Relaxed structures: Fm-3m Al(100) on P42/mnm RuO2(110)

5 cells of Al(100) on 2 of RuO2(110), with [031] along [001]; the film is strained by +0.5% and −1.1% in the plane and +0.5% along its normal. The learned potential PET-MAD placed the film on the substrate, for up to three pairs of terminations. DFT then relaxed up to 6 Å on each side of the interface, with the rest of the substrate held and the rest of the film rigid, and the same atoms of each slab alone.

The interface (Al30O32Ru16), relaxed in r2SCAN+rVV10:
78
Lattice="6.2205 0 0 0 6.3195 0 0 0 38.4" pbc="T T F"
O 3.106 0.005 7.628
O 6.216 0.005 7.628
Ru 1.553 0.001 8.72
Ru 4.663 0.001 8.72
O 1.556 1.961 8.752
O 4.666 1.961 8.752
O 1.558 4.363 8.751
O 4.668 4.363 8.751
Ru 0.002 3.162 8.897
Ru 3.112 3.162 8.897
O 0.002 0.001 10.01
O 3.112 0.001 10.01
O 3.109 3.159 10.766
O 6.219 3.159 10.766
Ru 0.001 0.002 11.95
Ru 3.112 0.002 11.95
O 1.556 1.221 11.965
O 4.667 1.221 11.965
Ru 1.555 3.16 11.98
Ru 4.665 3.16 11.98
O 1.557 5.1 11.966
O 4.667 5.1 11.966
O 0 3.16 13.2
O 3.11 3.16 13.2
O 0 0 13.9
O 3.11 0 13.9
O 1.55 1.935 15.146
O 4.671 1.938 15.148
Ru 0.002 3.178 15.094
Ru 3.107 3.173 15.104
O 1.556 4.399 15.091
O 4.664 4.398 15.095
Ru 1.548 0 15.165
Ru 4.677 0.005 15.164
O 3.12 6.279 16.337
O 0.001 6.263 16.424
O 0.007 3.343 17.028
O 3.104 3.263 17.017
O 1.573 1.316 18.14
O 4.677 1.328 18.179
Ru 1.552 3.2 18.202
Ru 4.671 3.212 18.164
Ru 3.115 0.094 18.325
Ru 0.015 0.157 18.539
O 1.608 5.128 18.705
O 4.629 5.12 18.783
O 3.16 2.888 19.61
O 6.158 3.292 19.693
Al 3.742 1.256 20.42
Al 1.664 5.909 20.448
Al 5.364 4.835 20.455
Al 0.163 1.793 20.645
Al 2.738 3.585 21.165
Al 2.053 1.531 22.685
Al 4.675 2.773 22.737
Al 0.786 4.162 22.747
Al 3.463 5.494 22.685
Al 5.856 0.281 22.785
Al 2.748 3.5 24.643
Al 3.996 0.985 24.743
Al 1.523 5.997 24.722
Al 0.284 2.201 24.755
Al 5.216 4.75 24.76
Al 5.861 0.327 26.738
Al 2.129 1.59 26.738
Al 4.617 2.854 26.738
Al 0.885 4.118 26.738
Al 3.373 5.382 26.738
Al 3.992 0.957 28.756
Al 0.26 2.221 28.756
Al 2.748 3.485 28.756
Al 5.236 4.748 28.756
Al 1.504 6.012 28.756
Al 5.859 0.324 30.791
Al 2.127 1.588 30.791
Al 4.615 2.852 30.791
Al 0.882 4.116 30.791
Al 3.371 5.38 30.791

The strained slab of Fm-3m Al(100) alone (Al30), relaxed in r2SCAN+rVV10:
30
Lattice="6.2205 0 0 0 6.3195 0 0 0 24" pbc="T T F"
Al 4.016 0.932 7.071
Al 0.283 2.196 7.071
Al 2.772 3.46 7.071
Al 5.26 4.724 7.071
Al 1.528 5.988 7.071
Al 5.882 0.3 9.073
Al 2.15 1.564 9.073
Al 4.638 2.828 9.073
Al 0.905 4.092 9.073
Al 3.394 5.356 9.073
Al 4.016 0.932 11.046
Al 0.284 2.196 11.046
Al 2.772 3.46 11.046
Al 5.26 4.724 11.046
Al 1.528 5.988 11.046
Al 5.882 0.3 13.012
Al 2.15 1.564 13.012
Al 4.638 2.828 13.012
Al 0.906 4.092 13.012
Al 3.394 5.356 13.012
Al 4.013 0.931 15.031
Al 0.281 2.195 15.031
Al 2.769 3.459 15.031
Al 5.257 4.723 15.031
Al 1.525 5.986 15.031
Al 5.88 0.298 17.065
Al 2.147 1.562 17.065
Al 4.636 2.826 17.065
Al 0.903 4.09 17.065
Al 3.392 5.354 17.065
